Relaxed surfaces of Ba6CaNi2W3O18 (P-3m1)

Miller indices refer to the conventional cell with roughly a = 5.8 Å, c = 14.2 Å. A slab's termination, or an adsorbate's site, needn't be the most stable one. Unless it was free, the lattice is the bulk crystal's, which may come from another functional.

A (0001) slab with O added as an adsorbate (12 Ba, 2 Ca, 4 Ni, 37 O and 6 W atoms, net moment 2 μB), relaxed in r2SCAN+U with the first 19 atoms held:
61
Lattice="5.7858 0 0 0 10.0214 0 0 0 30.0355" pbc="T T F"
Ni 2.889 8.357 7.189
Ba 2.884 1.814 7.826
O 2.894 6.621 7.786
O 1.382 9.234 7.804
O 4.397 9.231 7.81
O 5.784 1.528 7.899
O 1.539 4.242 7.91
O 4.239 4.238 7.909
Ba 5.784 6.507 7.944
W 2.892 4.955 8.927
W 5.783 0.05 8.952
O 1.37 0.791 10.085
O 4.416 0.791 10.085
Ba 0 3.34 10.118
O 2.893 3.429 10.085
O 1.523 5.802 10.085
O 4.263 5.802 10.085
O 0 8.439 10.085
Ba 2.893 8.351 10.118
Ni 2.892 1.659 11.329
Ni 0.001 6.68 11.291
O 0.004 4.911 12.448
Ba 2.893 5.038 12.422
O 1.382 2.514 12.506
O 4.402 2.516 12.507
O 1.513 7.537 12.549
O 2.896 9.922 12.473
Ba 5.785 10.005 12.459
O 4.275 7.538 12.552
W 0 3.357 13.586
W 2.893 8.364 13.643
O 1.338 4.162 14.675
O 4.454 4.171 14.67
O 1.552 9.185 14.721
O 4.231 9.182 14.728
Ba 2.893 1.685 14.754
O 5.785 1.836 14.78
Ba 0.002 6.682 14.769
O 2.892 6.858 14.823
Ca 0 0.003 16.159
Ca 2.895 4.971 16.153
O 2.918 2.935 17.104
Ba 5.783 3.343 17.171
O 0.01 8 17.195
Ba 2.898 8.335 17.41
O 4.442 5.677 17.649
O 1.533 0.689 17.717
O 4.273 0.685 17.741
O 1.35 5.671 17.654
W 2.89 1.678 18.614
W 0.006 6.748 18.578
O 1.5 2.866 19.382
O 4.295 2.861 19.413
O 1.354 7.586 19.526
O 4.442 7.59 19.522
Ba 2.895 5.266 19.854
Ba 0.002 10.005 20.016
O 2.888 0.58 20.053
O 0.004 5.213 20.083
Ni 5.784 3.437 20.385
O 0.069 2.447 21.795

A (0001) slab with O added as an adsorbate (12 Ba, 2 Ca, 4 Ni, 37 O and 6 W atoms), relaxed in r2SCAN+U with the first 19 atoms held:
61
Lattice="5.7858 0 0 0 10.0214 0 0 0 30.0355" pbc="T T F"
Ni 2.889 8.357 7.189
Ba 2.884 1.814 7.826
O 2.894 6.621 7.786
O 1.382 9.234 7.804
O 4.397 9.231 7.81
O 5.784 1.528 7.899
O 1.539 4.242 7.91
O 4.239 4.238 7.909
Ba 5.784 6.507 7.944
W 2.892 4.955 8.927
W 5.783 0.05 8.952
O 1.37 0.791 10.085
O 4.416 0.791 10.085
Ba 0 3.34 10.118
O 2.893 3.429 10.085
O 1.523 5.802 10.085
O 4.263 5.802 10.085
O 0 8.439 10.085
Ba 2.893 8.351 10.118
Ni 2.892 1.656 11.323
Ni 0 6.682 11.297
O 0.003 4.908 12.445
Ba 2.892 5.044 12.422
O 1.382 2.51 12.502
O 4.403 2.511 12.503
O 2.895 9.926 12.477
Ba 0 9.999 12.463
O 1.511 7.545 12.553
O 4.276 7.544 12.554
W 0 3.355 13.579
W 2.893 8.363 13.644
Ba 2.893 1.684 14.73
O 1.337 4.157 14.667
O 4.452 4.163 14.663
O 1.557 9.188 14.733
O 4.23 9.184 14.739
O 5.785 1.836 14.784
Ba 0.001 6.688 14.82
O 2.892 6.854 14.811
Ca 2.895 4.965 16.133
Ca 0.002 10.018 16.178
O 2.909 2.929 17.105
Ba 0 3.386 17.144
O 0.013 8.026 17.237
Ba 2.898 8.276 17.4
O 1.36 5.722 17.58
O 4.438 5.731 17.568
O 1.519 0.705 17.77
O 4.279 0.693 17.79
W 2.899 1.663 18.615
W 0.006 6.704 18.604
O 1.543 2.996 19.356
O 4.25 2.987 19.371
O 1.358 7.57 19.539
O 4.44 7.573 19.534
O 0 5.154 19.921
Ba 2.899 5.28 19.874
O 2.875 0.677 20.114
Ba 0.019 9.91 20.054
Ni 0.008 3.323 20.287
O 0.017 2.211 21.503

A (0001) slab (12 Ba, 2 Ca, 4 Ni, 36 O and 6 W atoms), relaxed in r2SCAN+U with the first 19 atoms held:
60
Lattice="5.7858 0 0 0 10.0214 0 0 0 30.0355" pbc="T T F"
Ni 2.889 8.357 7.189
Ba 2.884 1.814 7.826
O 2.894 6.621 7.786
O 1.382 9.234 7.804
O 4.397 9.231 7.81
O 5.784 1.528 7.899
O 1.539 4.242 7.91
O 4.239 4.238 7.909
Ba 5.784 6.507 7.944
W 2.892 4.955 8.927
W 5.783 0.05 8.952
O 1.37 0.791 10.085
O 4.416 0.791 10.085
Ba 0 3.34 10.118
O 2.893 3.429 10.085
O 1.523 5.802 10.085
O 4.263 5.802 10.085
O 0 8.439 10.085
Ba 2.893 8.351 10.118
Ni 2.893 1.662 11.331
Ni 0.001 6.692 11.299
Ba 2.892 5.039 12.423
O 1.382 2.521 12.498
O 4.398 2.536 12.494
O 0.012 4.93 12.506
O 1.51 7.569 12.512
O 4.275 7.555 12.52
Ba 0 9.993 12.454
O 2.906 9.954 12.507
W -0.001 3.338 13.581
W 2.893 8.349 13.624
O 5.762 1.793 14.728
O 1.345 4.07 14.726
O 4.457 4.109 14.717
O 2.868 6.805 14.728
O 4.237 9.119 14.746
O 1.564 9.156 14.73
Ba 2.893 1.654 14.8
Ba 5.784 6.689 14.868
Ca 0.006 0.009 16.112
Ca 2.893 4.997 16.098
Ba 5.78 3.377 17.164
O 4.432 5.924 17.417
O 0.092 8.222 17.434
O 4.229 0.859 17.532
O 1.503 1.039 17.495
O 1.302 5.775 17.456
Ba 2.902 8.328 17.467
O 3.017 3.263 17.57
W 0.004 6.706 18.613
W 2.899 1.633 18.65
O 2.751 0.103 19.644
Ba 2.893 5.136 19.639
O 1.404 7.372 19.603
O 4.449 7.515 19.582
O 5.675 5.069 19.736
O 4.328 2.321 19.835
O 1.596 2.573 19.799
Ba 0.012 9.88 19.755
Ni 0.001 3.322 20.282

A (0001) slab with O2H added as an adsorbate (12 Ba, 2 Ca, 1 H, 4 Ni, 38 O and 6 W atoms, net moment 1 μB), relaxed in r2SCAN+U with the first 19 atoms held:
63
Lattice="5.7858 0 0 0 10.0214 0 0 0 30.0355" pbc="T T F"
Ni 2.889 8.357 7.189
Ba 2.884 1.814 7.826
O 2.894 6.621 7.786
O 1.382 9.234 7.804
O 4.397 9.231 7.81
O 5.784 1.528 7.899
O 1.539 4.242 7.91
O 4.239 4.238 7.909
Ba 5.784 6.507 7.944
W 2.892 4.955 8.927
W 5.783 0.05 8.952
O 1.37 0.791 10.085
O 4.416 0.791 10.085
Ba 0 3.34 10.118
O 2.893 3.429 10.085
O 1.523 5.802 10.085
O 4.263 5.802 10.085
O 0 8.439 10.085
Ba 2.893 8.351 10.118
Ni 2.888 1.668 11.316
Ni 5.781 6.694 11.304
Ba 2.89 5.04 12.423
O 4.393 2.539 12.497
O 1.374 2.559 12.463
O 5.768 4.946 12.535
O 1.497 7.58 12.535
O 4.261 7.575 12.483
Ba 0.005 9.989 12.452
O 2.879 9.962 12.52
W 0.002 3.338 13.596
W 2.907 8.334 13.633
Ba 2.9 1.649 14.674
O 0.049 1.762 14.685
O 1.347 4.076 14.725
O 2.926 6.771 14.693
O 4.277 9.113 14.715
O 4.449 4.043 14.766
O 1.609 9.123 14.807
Ba 5.785 6.69 14.875
Ca 0.017 0.025 16.129
Ca 2.871 4.989 16.131
O 4.05 1.099 17.18
Ba 5.778 3.446 17.243
O 1.273 6.025 17.279
O 4.417 5.947 17.385
Ba 2.896 8.273 17.457
O 5.688 8.35 17.565
O 1.34 1.073 17.746
O 2.651 3.398 17.807
W 2.964 1.639 18.543
W 5.766 6.687 18.606
O 3.072 0.11 19.541
O 0.072 4.973 19.512
O 4.367 2.445 19.622
O 1.38 7.428 19.578
O 4.429 7.354 19.678
Ba 2.851 5.216 19.848
Ba 0.075 9.796 19.878
O 1.558 2.276 20.195
Ni 5.751 3.369 20.578
H 2.096 2.455 20.982
O 0.724 4.026 22.239
O 2.046 4.044 22.27

A (0001) slab with O2H added as an adsorbate (12 Ba, 2 Ca, 1 H, 4 Ni, 38 O and 6 W atoms, net moment 1 μB), relaxed in r2SCAN+U with the first 19 atoms held:
63
Lattice="5.7858 0 0 0 10.0214 0 0 0 30.0355" pbc="T T F"
Ni 2.889 8.357 7.189
Ba 2.884 1.814 7.826
O 2.894 6.621 7.786
O 1.382 9.234 7.804
O 4.397 9.231 7.81
O 5.784 1.528 7.899
O 1.539 4.242 7.91
O 4.239 4.238 7.909
Ba 5.784 6.507 7.944
W 2.892 4.955 8.927
W 5.783 0.05 8.952
O 1.37 0.791 10.085
O 4.416 0.791 10.085
Ba 0 3.34 10.118
O 2.893 3.429 10.085
O 1.523 5.802 10.085
O 4.263 5.802 10.085
O 0 8.439 10.085
Ba 2.893 8.351 10.118
Ni 2.892 1.659 11.33
Ni 0 6.682 11.295
Ba 2.892 5.04 12.419
O 1.382 2.511 12.504
O 4.403 2.51 12.507
O 0.002 4.912 12.45
O 4.275 7.546 12.549
O 2.894 9.93 12.478
Ba 0 10.005 12.459
O 1.51 7.546 12.55
W 0.001 3.354 13.583
W 2.893 8.367 13.638
O 1.339 4.155 14.667
O 4.451 4.157 14.667
O 1.558 9.186 14.733
O 4.231 9.184 14.732
Ba 2.895 1.689 14.771
O 0.003 1.839 14.785
Ba 0.001 6.683 14.803
O 2.895 6.858 14.808
Ca 2.892 4.966 16.11
Ca 5.784 0.014 16.151
O 2.898 2.976 17.166
Ba 5.775 3.346 17.215
O 5.78 8.052 17.239
Ba 2.895 8.329 17.397
O 1.349 5.72 17.554
O 4.442 5.711 17.552
O 1.526 0.725 17.732
O 4.28 0.761 17.718
W 5.784 6.708 18.564
W 2.881 1.677 18.655
O 1.526 2.835 19.495
O 4.248 2.912 19.477
O 1.346 7.545 19.525
O 4.425 7.526 19.524
Ba 2.881 5.238 19.758
O 0.02 5.147 19.909
Ba 5.765 9.887 19.912
O 2.965 0.491 20.014
Ni 5.766 3.387 20.407
O 5.662 2.019 21.643
O 0.892 2.518 22.532
H 0.346 2.92 23.223

A (0001) slab with O2H added as an adsorbate (12 Ba, 2 Ca, 1 H, 4 Ni, 38 O and 6 W atoms, net moment 1 μB), relaxed in r2SCAN+U with the first 19 atoms held:
63
Lattice="5.7858 0 0 0 10.0214 0 0 0 30.0355" pbc="T T F"
Ni 2.889 8.357 7.189
Ba 2.884 1.814 7.826
O 2.894 6.621 7.786
O 1.382 9.234 7.804
O 4.397 9.231 7.81
O 5.784 1.528 7.899
O 1.539 4.242 7.91
O 4.239 4.238 7.909
Ba 5.784 6.507 7.944
W 2.892 4.955 8.927
W 5.783 0.05 8.952
O 1.37 0.791 10.085
O 4.416 0.791 10.085
Ba 0 3.34 10.118
O 2.893 3.429 10.085
O 1.523 5.802 10.085
O 4.263 5.802 10.085
O 0 8.439 10.085
Ba 2.893 8.351 10.118
Ni 2.897 1.667 11.327
Ni 0.006 6.694 11.296
Ba 2.889 5.037 12.423
O 1.396 2.54 12.511
O 4.417 2.541 12.462
O 0.013 4.941 12.525
O 1.532 7.578 12.472
O 4.295 7.579 12.539
O 2.912 9.966 12.529
Ba 5.783 9.994 12.453
W 5.775 3.334 13.591
W 2.883 8.342 13.63
Ba 2.885 1.654 14.749
O 5.748 1.769 14.705
O 4.413 4.068 14.699
O 2.847 6.777 14.691
O 1.509 9.11 14.708
O 1.309 4.072 14.772
Ba 5.78 6.684 14.823
O 4.182 9.113 14.817
Ca 0.018 0.013 16.134
Ca 2.909 5.011 16.127
Ba 0.024 3.404 17.182
O 4.596 6.01 17.176
O 1.739 1.036 17.258
Ba 2.889 8.311 17.449
O 1.444 5.923 17.549
O 0.128 8.335 17.617
O 4.404 0.982 17.68
O 3.018 3.347 17.689
W 2.908 1.64 18.61
W 5.757 6.688 18.606
O 5.562 4.906 19.478
O 4.276 7.346 19.506
O 2.693 0.099 19.587
O 1.312 2.418 19.607
Ba 2.824 5.098 19.819
O 1.179 7.275 19.862
Ba 5.774 9.846 19.878
O 4.156 2.384 19.996
Ni 5.705 3.291 20.402
H 0.517 5.598 22.135
O 0.055 3.761 22.181
O 1.053 4.793 22.217

A (0001) slab with O2H added as an adsorbate (12 Ba, 2 Ca, 1 H, 4 Ni, 38 O and 6 W atoms, net moment 1 μB), relaxed in r2SCAN+U with the first 19 atoms held:
63
Lattice="5.7858 0 0 0 10.0214 0 0 0 30.0355" pbc="T T F"
Ni 2.889 8.357 7.189
Ba 2.884 1.814 7.826
O 2.894 6.621 7.786
O 1.382 9.234 7.804
O 4.397 9.231 7.81
O 5.784 1.528 7.899
O 1.539 4.242 7.91
O 4.239 4.238 7.909
Ba 5.784 6.507 7.944
W 2.892 4.955 8.927
W 5.783 0.05 8.952
O 1.37 0.791 10.085
O 4.416 0.791 10.085
Ba 0 3.34 10.118
O 2.893 3.429 10.085
O 1.523 5.802 10.085
O 4.263 5.802 10.085
O 0 8.439 10.085
Ba 2.893 8.351 10.118
Ni 2.891 1.658 11.328
Ni 0 6.68 11.291
Ba 2.891 5.038 12.423
O 1.38 2.511 12.509
O 4.401 2.515 12.508
O 0 4.909 12.451
O 1.512 7.536 12.543
O 4.275 7.535 12.547
O 2.897 9.922 12.47
Ba 5.785 10.003 12.457
W 5.784 3.355 13.585
W 2.893 8.361 13.635
O 1.334 4.157 14.68
O 4.452 4.162 14.677
O 1.552 9.184 14.711
O 4.23 9.177 14.725
Ba 2.89 1.685 14.763
O 5.781 1.834 14.78
Ba 0.001 6.682 14.782
O 2.888 6.855 14.814
Ca 2.896 4.977 16.148
Ca 0.01 10.018 16.147
O 2.894 2.96 17.135
Ba 0.015 3.339 17.166
O 0.033 8.008 17.198
Ba 2.897 8.333 17.403
O 4.443 5.701 17.627
O 1.531 0.737 17.682
O 4.272 0.679 17.722
O 1.352 5.67 17.651
W 2.934 1.674 18.613
W 0.011 6.745 18.589
O 4.313 2.785 19.436
O 1.514 2.866 19.451
O 1.371 7.588 19.523
O 4.453 7.625 19.511
Ba 2.918 5.275 19.828
O 2.796 0.529 20.012
Ba 0.057 9.991 19.965
O 5.763 5.253 20.058
Ni 0.052 3.466 20.354
O 5.551 2.518 21.908
O 0.908 2.743 22.76
H 0.467 3.096 23.542

A (0001) slab with O2H added as an adsorbate (12 Ba, 2 Ca, 1 H, 4 Ni, 38 O and 6 W atoms, net moment 1 μB), relaxed in r2SCAN+U with the first 19 atoms held:
63
Lattice="5.7858 0 0 0 10.0214 0 0 0 30.0355" pbc="T T F"
Ni 2.889 8.357 7.189
Ba 2.884 1.814 7.826
O 2.894 6.621 7.786
O 1.382 9.234 7.804
O 4.397 9.231 7.81
O 5.784 1.528 7.899
O 1.539 4.242 7.91
O 4.239 4.238 7.909
Ba 5.784 6.507 7.944
W 2.892 4.955 8.927
W 5.783 0.05 8.952
O 1.37 0.791 10.085
O 4.416 0.791 10.085
Ba 0 3.34 10.118
O 2.893 3.429 10.085
O 1.523 5.802 10.085
O 4.263 5.802 10.085
O 0 8.439 10.085
Ba 2.893 8.351 10.118
Ni 2.898 1.668 11.329
Ni 0.007 6.696 11.293
Ba 2.89 5.034 12.424
O 1.401 2.544 12.514
O 4.422 2.542 12.46
O 0.013 4.942 12.527
O 1.534 7.587 12.469
O 4.297 7.584 12.535
O 2.915 9.971 12.533
Ba 5.785 10 12.455
W 5.776 3.334 13.595
W 2.886 8.344 13.628
O 5.752 1.765 14.7
O 4.408 4.06 14.699
O 2.845 6.775 14.68
O 1.516 9.111 14.716
Ba 2.885 1.657 14.76
O 1.307 4.077 14.777
Ba 0 6.682 14.795
O 4.19 9.108 14.82
Ca 0.021 0.016 16.146
Ca 2.912 5.018 16.139
O 4.638 6.03 17.113
Ba 0.025 3.395 17.187
O 1.719 1.073 17.258
Ba 2.898 8.334 17.404
O 1.489 5.982 17.581
O 4.384 0.995 17.673
O 2.995 3.364 17.717
O 0.165 8.363 17.666
W 2.899 1.647 18.624
W 5.747 6.684 18.587
O 5.526 4.886 19.394
O 4.22 7.324 19.436
O 2.664 0.082 19.559
O 1.293 2.401 19.651
Ba 2.828 5.109 19.852
Ba 5.767 9.822 19.912
O 4.134 2.366 20.01
O 1.062 7.202 19.978
Ni 5.681 3.3 20.4
H 0.406 5.851 21.399
O 0.823 5.212 22.021
O 5.728 4.098 22.07

A (0001) slab with O2H added as an adsorbate (12 Ba, 2 Ca, 1 H, 4 Ni, 38 O and 6 W atoms, net moment 1 μB), relaxed in r2SCAN+U with the first 19 atoms held:
63
Lattice="5.7858 0 0 0 10.0214 0 0 0 30.0355" pbc="T T F"
Ni 2.889 8.357 7.189
Ba 2.884 1.814 7.826
O 2.894 6.621 7.786
O 1.382 9.234 7.804
O 4.397 9.231 7.81
O 5.784 1.528 7.899
O 1.539 4.242 7.91
O 4.239 4.238 7.909
Ba 5.784 6.507 7.944
W 2.892 4.955 8.927
W 5.783 0.05 8.952
O 1.37 0.791 10.085
O 4.416 0.791 10.085
Ba 0 3.34 10.118
O 2.893 3.429 10.085
O 1.523 5.802 10.085
O 4.263 5.802 10.085
O 0 8.439 10.085
Ba 2.893 8.351 10.118
Ni 2.893 1.659 11.33
Ni 0.001 6.681 11.292
Ba 2.892 5.039 12.423
O 1.382 2.513 12.511
O 4.402 2.516 12.509
O 0.001 4.911 12.452
O 1.514 7.539 12.546
O 4.277 7.539 12.549
O 2.898 9.926 12.471
Ba 0 10.005 12.457
W 5.785 3.356 13.587
W 2.895 8.365 13.637
O 1.336 4.161 14.678
O 4.452 4.163 14.678
O 1.555 9.187 14.714
O 4.232 9.182 14.727
Ba 2.891 1.686 14.764
O 5.783 1.837 14.783
Ba 0.002 6.683 14.782
O 2.891 6.859 14.816
Ca 2.896 4.979 16.146
Ca 0.013 10.018 16.15
O 2.881 2.965 17.143
Ba 0.017 3.346 17.173
O 0.032 8.008 17.203
Ba 2.899 8.331 17.403
O 1.353 5.672 17.648
O 4.442 5.703 17.624
O 1.529 0.736 17.685
O 4.271 0.681 17.722
W 2.938 1.672 18.612
W 0.009 6.744 18.594
O 4.308 2.787 19.439
O 1.512 2.865 19.463
O 1.373 7.586 19.524
O 4.454 7.624 19.513
Ba 2.916 5.268 19.822
O 2.789 0.534 20.014
Ba 0.078 9.992 19.969
O 5.763 5.248 20.051
Ni 0.051 3.458 20.36
O 5.533 2.465 21.884
O 0.882 2.653 22.757
H 0.435 2.955 23.558

A (0001) slab (12 Ba, 2 Ca, 4 Ni, 36 O and 6 W atoms), relaxed in r2SCAN+U with the first 19 atoms held:
60
Lattice="5.7858 0 0 0 10.0214 0 0 0 30.0355" pbc="T T F"
Ni 2.889 8.357 7.189
Ba 2.884 1.814 7.826
O 2.894 6.621 7.786
O 1.382 9.234 7.804
O 4.397 9.231 7.81
O 5.784 1.528 7.899
O 1.539 4.242 7.91
O 4.239 4.238 7.909
Ba 5.784 6.507 7.944
W 2.892 4.955 8.927
W 5.783 0.05 8.952
O 1.37 0.791 10.085
O 4.416 0.791 10.085
Ba 0 3.34 10.118
O 2.893 3.429 10.085
O 1.523 5.802 10.085
O 4.263 5.802 10.085
O 0 8.439 10.085
Ba 2.893 8.351 10.118
Ni 2.894 1.664 11.328
Ni 0.005 6.694 11.3
Ba 2.892 5.045 12.422
O 1.392 2.534 12.501
O 4.412 2.533 12.478
O 0.007 4.936 12.508
O 1.529 7.557 12.496
O 4.292 7.581 12.537
O 2.897 9.961 12.516
Ba 5.782 9.993 12.456
W 5.782 3.339 13.578
W 2.885 8.351 13.631
O 5.773 1.791 14.723
O 1.329 4.089 14.733
O 4.439 4.086 14.705
O 2.893 6.801 14.722
O 1.506 9.11 14.708
Ba 2.883 1.657 14.777
O 4.183 9.155 14.788
Ba 5.785 6.694 14.867
Ca 0.005 0.021 16.13
Ca 2.905 4.996 16.096
Ba 0.039 3.393 17.153
O 1.748 0.896 17.313
O 1.376 5.905 17.441
O 4.507 5.851 17.385
Ba 2.883 8.308 17.467
O 5.776 8.255 17.485
O 2.91 3.289 17.604
O 4.452 1.058 17.704
W 2.894 1.624 18.639
W 5.784 6.692 18.617
O 2.868 0.074 19.614
O 1.315 2.296 19.63
Ba 2.877 5.126 19.65
O 1.336 7.432 19.641
O 4.383 7.379 19.594
O 0.027 5.018 19.682
Ba 5.777 9.834 19.807
O 4.027 2.54 20.004
Ni 5.672 3.27 20.252

A (0001) slab with OH added as an adsorbate (12 Ba, 2 Ca, 1 H, 4 Ni, 37 O and 6 W atoms, net moment 1 μB), relaxed in r2SCAN+U with the first 19 atoms held:
62
Lattice="5.7858 0 0 0 10.0214 0 0 0 30.0355" pbc="T T F"
Ni 0.003 3.336 7.189
O 1.506 2.467 7.801
O 4.293 2.458 7.804
O 0.001 5.069 7.778
Ba 0.008 9.865 7.789
O 2.889 0.12 7.898
Ba 2.893 5.207 7.911
O 1.369 7.463 7.909
O 4.422 7.465 7.909
W 2.895 1.618 8.936
W 0.001 6.736 8.912
O 1.557 0.899 10.082
O 4.229 0.899 10.082
O 2.893 3.213 10.082
O 1.336 5.91 10.082
O 4.45 5.91 10.082
O 0 8.224 10.082
Ba 0 3.34 10.167
Ba 2.893 8.351 10.167
Ca 2.894 5.004 11.447
Ca 0 0.009 11.455
Ba 2.894 1.687 12.738
Ba 5.785 6.664 12.696
O 0.003 1.808 12.802
O 1.335 4.117 12.829
O 4.443 4.112 12.844
O 2.886 6.835 12.763
O 1.554 9.153 12.802
O 4.225 9.152 12.797
W 2.889 8.352 13.902
W 0.005 3.342 13.952
O 1.393 2.525 15.041
O 1.504 7.55 14.992
O 4.275 7.543 14.982
O 2.895 9.943 15.047
Ba 5.777 0.002 15.083
O 4.42 2.51 15.053
O 0.004 4.924 15.057
Ba 2.892 5.014 15.134
Ni 2.918 1.677 16.249
Ni 5.78 6.672 16.262
Ba 2.91 8.284 17.303
O 2.929 3.436 17.431
O 0.013 8.403 17.377
O 1.372 0.832 17.519
Ba 0.009 3.37 17.461
O 1.514 5.829 17.46
O 4.284 5.855 17.462
O 4.418 0.761 17.565
W 0.074 0.031 18.619
W 2.914 4.972 18.631
O 4.551 8.769 19.442
O 1.573 4.176 19.605
O 4.276 4.239 19.616
O 1.462 9.128 19.569
Ba 0.066 6.463 19.676
O 2.845 6.603 19.746
O 5.676 1.315 19.854
Ba 2.92 1.793 19.865
Ni 3.007 8.391 20.436
O 3.23 9.779 21.672
H 4.144 9.789 21.98

A (0001) slab with OH added as an adsorbate (12 Ba, 2 Ca, 1 H, 4 Ni, 37 O and 6 W atoms, net moment 1 μB), relaxed in r2SCAN+U with the first 19 atoms held:
62
Lattice="5.7858 0 0 0 10.0214 0 0 0 30.0355" pbc="T T F"
Ni 0.003 3.336 7.189
O 1.506 2.467 7.801
O 4.293 2.458 7.804
O 0.001 5.069 7.778
Ba 0.008 9.865 7.789
O 2.889 0.12 7.898
Ba 2.893 5.207 7.911
O 1.369 7.463 7.909
O 4.422 7.465 7.909
W 2.895 1.618 8.936
W 0.001 6.736 8.912
O 1.557 0.899 10.082
O 4.229 0.899 10.082
O 2.893 3.213 10.082
O 1.336 5.91 10.082
O 4.45 5.91 10.082
O 0 8.224 10.082
Ba 0 3.34 10.167
Ba 2.893 8.351 10.167
Ca 2.898 5 11.449
Ca 5.782 0.011 11.457
Ba 0.005 6.657 12.673
O 2.864 6.834 12.74
Ba 2.898 1.691 12.755
O 0.001 1.82 12.818
O 1.341 4.114 12.824
O 1.512 9.129 12.814
O 4.179 9.152 12.761
O 4.456 4.132 12.861
W 2.884 8.343 13.886
W 0.02 3.347 13.962
O 4.27 7.536 14.937
O 1.407 2.545 15.043
O 1.485 7.492 14.996
O 2.884 9.929 15.015
O 4.431 2.54 15.064
O 0.045 4.974 15.067
Ba 0.009 9.999 15.109
Ba 2.935 5.006 15.16
Ni 0.054 6.672 16.205
Ni 2.916 1.646 16.262
O 0.073 8.291 17.275
Ba 2.945 8.287 17.317
O 1.397 0.75 17.447
O 4.501 5.883 17.353
O 4.441 0.717 17.464
Ba 0.018 3.324 17.482
O 2.962 3.431 17.478
O 1.648 5.798 17.463
W 0.041 10.006 18.602
W 2.892 4.939 18.711
O 4.496 9.018 19.539
O 1.423 9.08 19.529
O 4.382 4.303 19.554
Ba 0.026 6.602 19.58
O 0.023 1.421 19.678
O 1.635 4.171 19.717
O 2.951 6.612 19.687
Ba 2.919 1.629 19.887
Ni 2.944 8.397 20.53
O 2.884 9.786 21.833
H 3.605 9.741 22.466

A (0001) slab with OH added as an adsorbate (12 Ba, 2 Ca, 1 H, 4 Ni, 37 O and 6 W atoms, net moment 1 μB), relaxed in r2SCAN+U with the first 19 atoms held:
62
Lattice="5.7858 0 0 0 10.0214 0 0 0 30.0355" pbc="T T F"
Ni 0.003 3.336 7.189
O 1.506 2.467 7.801
O 4.293 2.458 7.804
O 0.001 5.069 7.778
Ba 0.008 9.865 7.789
O 2.889 0.12 7.898
Ba 2.893 5.207 7.911
O 1.369 7.463 7.909
O 4.422 7.465 7.909
W 2.895 1.618 8.936
W 0.001 6.736 8.912
O 1.557 0.899 10.082
O 4.229 0.899 10.082
O 2.893 3.213 10.082
O 1.336 5.91 10.082
O 4.45 5.91 10.082
O 0 8.224 10.082
Ba 0 3.34 10.167
Ba 2.893 8.351 10.167
Ca 2.894 5.003 11.448
Ca 0 0.012 11.455
Ba 2.894 1.687 12.739
Ba 0 6.665 12.691
O 2.9 6.841 12.75
O 0.01 1.815 12.798
O 1.34 4.125 12.845
O 4.445 4.114 12.847
O 1.558 9.154 12.796
O 4.228 9.165 12.802
W 2.891 8.352 13.898
W 0.003 3.341 13.958
O 1.509 7.535 14.974
O 4.277 7.546 14.978
O 1.388 2.52 15.052
O 4.414 2.503 15.052
O 5.78 4.916 15.07
Ba 2.892 5.02 15.126
O 2.882 9.941 15.052
Ba 5.78 10.015 15.086
Ni 2.908 1.675 16.245
Ni 0.002 6.691 16.253
Ba 2.906 8.294 17.302
O 2.925 3.453 17.429
O 0.036 8.442 17.358
Ba 0 3.37 17.471
O 1.512 5.844 17.458
O 4.273 5.88 17.472
O 4.399 0.755 17.56
O 1.372 0.854 17.573
W 0.041 -0.001 18.603
W 2.905 4.987 18.616
O 4.509 8.77 19.501
O 1.562 4.202 19.602
O 4.257 4.259 19.618
O 1.418 9.08 19.602
Ba 0.047 6.488 19.677
Ba 2.885 1.808 19.844
O 2.827 6.632 19.761
O 5.632 1.28 19.858
Ni 2.976 8.404 20.426
O 3.232 9.777 21.635
H 4.187 9.863 21.751

A (0001) slab with O added as an adsorbate (12 Ba, 2 Ca, 4 Ni, 37 O and 6 W atoms), relaxed in r2SCAN+U with the first 19 atoms held:
61
Lattice="5.7858 0 0 0 10.0214 0 0 0 30.0355" pbc="T T F"
Ni 0.003 3.336 7.189
O 1.506 2.467 7.801
O 4.293 2.458 7.804
O 0.001 5.069 7.778
Ba 0.008 9.865 7.789
O 2.889 0.12 7.898
Ba 2.893 5.207 7.911
O 1.369 7.463 7.909
O 4.422 7.465 7.909
W 2.895 1.618 8.936
W 0.001 6.736 8.912
O 1.557 0.899 10.082
O 4.229 0.899 10.082
O 2.893 3.213 10.082
O 1.336 5.91 10.082
O 4.45 5.91 10.082
O 0 8.224 10.082
Ba 0 3.34 10.167
Ba 2.893 8.351 10.167
Ca 0.001 0.016 11.453
Ca 2.894 5.001 11.45
Ba 2.894 1.688 12.744
Ba 0.002 6.663 12.685
O 2.893 6.847 12.728
O 0 1.823 12.804
O 1.558 9.163 12.795
O 4.231 9.159 12.792
O 1.341 4.128 12.861
O 4.446 4.13 12.866
W 2.894 8.346 13.886
W 0.001 3.345 13.973
O 1.513 7.527 14.961
O 4.275 7.525 14.959
O 2.897 9.935 15.044
O 1.383 2.511 15.06
O 4.404 2.513 15.062
O 0.004 4.909 15.099
Ba 2.894 5.018 15.138
Ba 0.001 10.013 15.061
Ni 2.893 1.671 16.251
Ni 0.002 6.69 16.265
Ba 2.896 8.282 17.271
O 0 8.47 17.303
Ba 0.001 3.373 17.505
O 2.889 3.462 17.453
O 1.518 5.877 17.507
O 4.272 5.872 17.503
O 1.39 0.813 17.556
O 4.401 0.816 17.559
W 0 10.011 18.55
W 2.894 4.977 18.639
O 1.359 8.877 19.497
O 4.432 8.883 19.503
O 1.548 4.233 19.644
O 4.237 4.225 19.641
O 0.008 1.257 19.836
Ba 0.001 6.517 19.756
O 2.899 6.66 19.814
Ba 2.887 1.777 19.936
Ni 2.893 8.449 20.384
O 2.889 9.527 21.629
